Relaxed structures: P63/mmc WSe2(0001) on Pnma GeSe(100)

7 cells of WSe2(0001) on 4 of GeSe(100), with [41-50] along [021]; the film is strained by +4.7% and +0.1% in the plane and −0.8% along its normal. The learned potential PET-MAD placed the film on the substrate, for up to three pairs of terminations. DFT then relaxed up to 6 Å on each side of the interface, with the rest of the substrate held and the rest of the film rigid, and the same atoms of each slab alone.

The strained slab of P63/mmc WSe2(0001) alone (56 Se and 28 W atoms), relaxed in r2SCAN+rVV10:
84
Lattice="7.5709 4.5711 0 -7.5709 4.5711 0 0 0 36" pbc="T T F"
Se -2.562 2.089 6.536
Se 0.682 2.742 6.537
Se 3.927 3.395 6.537
Se -4.726 4.701 6.536
Se -1.481 5.354 6.536
Se 1.764 6.007 6.536
Se -0.399 8.619 6.536
W -0.751 1.424 8.173
W 2.493 2.077 8.173
W -2.914 4.036 8.173
W 0.33 4.689 8.173
W 3.575 5.342 8.173
W -1.833 7.301 8.173
W 1.412 7.954 8.173
Se -2.562 2.089 9.809
Se 0.682 2.742 9.809
Se 3.927 3.395 9.809
Se -4.725 4.701 9.809
Se -1.481 5.354 9.809
Se 1.764 6.007 9.809
Se -0.399 8.619 9.809
Se 1.033 0.817 13.036
Se -4.375 2.776 13.036
Se -1.13 3.429 13.036
Se 2.115 4.082 13.036
Se 5.359 4.735 13.036
Se -3.293 6.041 13.036
Se -0.048 6.694 13.036
W -0.778 1.482 14.676
W 2.466 2.135 14.676
W -2.942 4.093 14.676
W 0.303 4.747 14.676
W 3.548 5.4 14.676
W -1.86 7.359 14.676
W 1.385 8.012 14.676
Se 1.032 0.816 16.316
Se -4.376 2.775 16.316
Se -1.131 3.428 16.316
Se 2.113 4.081 16.316
Se 5.358 4.734 16.316
Se -3.294 6.04 16.316
Se -0.05 6.693 16.316
Se -0.786 1.492 19.547
Se 2.458 2.145 19.547
Se -2.949 4.104 19.547
Se 0.295 4.757 19.547
Se 3.54 5.41 19.547
Se -1.868 7.369 19.547
Se 1.377 8.022 19.547
W 1.025 0.827 21.186
W -4.383 2.786 21.186
W -1.138 3.439 21.186
W 2.107 4.092 21.186
W 5.351 4.745 21.186
W -3.301 6.051 21.186
W -0.056 6.704 21.186
Se -0.786 1.493 22.824
Se 2.459 2.146 22.824
Se -2.949 4.105 22.824
Se 0.296 4.758 22.824
Se 3.541 5.411 22.824
Se -1.867 7.37 22.824
Se 1.377 8.023 22.824
Se 1.041 0.781 26.165
Se -4.367 2.74 26.165
Se -1.122 3.393 26.165
Se 2.123 4.046 26.165
Se 5.367 4.699 26.165
Se -3.285 6.005 26.165
Se -0.041 6.658 26.165
W -0.773 1.447 27.798
W 2.472 2.1 27.798
W -2.936 4.059 27.798
W 0.309 4.712 27.798
W 3.554 5.365 27.798
W -1.854 7.324 27.798
W 1.391 7.977 27.798
Se 1.04 0.781 29.434
Se -4.367 2.74 29.434
Se -1.123 3.393 29.434
Se 2.122 4.046 29.434
Se 5.367 4.699 29.434
Se -3.286 6.005 29.434
Se -0.041 6.658 29.434
